Tetragonal Tl4NiPtBr8 from first principles

Tl4NiPtBr8 was derived from Tl2PdBr4 (P4/mmm; itself a constructed crystal) by replacing Pd by Pt, then replacing 50% of the Pt by Ni in an ordered pattern.

How was it computed?
We optimised the atoms and lattice with plane-wave HSE06 in VASP, keeping the symmetry. For comparison we relaxed it with r2SCAN (VASP).

Computing times, on virtual CPUs of a shared Intel Xeon server
Method | k-points | One run
HSE06 (VASP) | 2×2×2 | 5.3 min on 12 CPUs
r2SCAN (VASP) | 4×4×4 | 3.5 min on 8 CPUs
r2SCAN+rVV10 (VASP) | 4×4×4 | 10 min on 4 CPUs
PBE0 (VASP) | 2×2×2 | 5.2 min on 8 CPUs
One run is the wall time to compute the 14-atom cell from scratch, at fixed geometry with those k-points, plus any analysis of its bands, orbitals and charges, which differs between methods. Semilocal runs correct the energies, forces and stresses of HSE06 (VASP) for a coarse k-mesh, and a single run's time leaves them out.

The properties listed below are for a state with no moment on Ni. Spin-orbit coupling is left out of the properties listed below, though the crystal holds Pt and Tl. The formation energy's elemental references include the Br2 molecule. The HSE06 k-mesh is coarse, which can put its gap about 0.05 eV off.

Where are the atoms?
The crystal is tetragonal (I4/mmm). Its primitive cell in POSCAR format:
Tl4NiPtBr8
1.0
7.506 0 4.4593
0 7.506 4.4593
-7.506 0 4.4593
Br Ni Pt Tl
8 1 1 4
Direct
0 0.2209 0.7791
0.5 0.2298 0.2702
0 0.7791 0.2209
0.5 0.7702 0.7298
0.2702 0.2298 0.5
0.7791 0.2209 0
0.7298 0.7702 0.5
0.2209 0.7791 0
0 0 0
0.5 0 0.5
0 0.5 0
0.5 0.5 0.5
0.5 0 0
0 0 0.5

What does the calculation predict?
Property | HSE06 | r2SCAN
Band gap (eV) | 2.24 | 0.79
Formation energy (eV/atom) | −0.834 | −0.832
Volume per atom (Å³) | 35.89 | 34.43

In HSE06 the gap is indirect; the valence edge is mainly Br p and Tl s. PBE0 typically makes a semiconductor's gap 0.5 eV too wide. The hybrid PBE0 in the program VASP disagrees on the band gap, giving 2.93 eV. Local-orbital PBEsol in the program SIESTA disagrees on the volume per atom, giving 31.56 Å³. TASK in the program GPAW has no result, as it didn't converge within the allowed steps.

What is known of its stability?
At 0 K, the machine-learned potential SevenNet-l3i5 finds no imaginary vibration at the zone centre.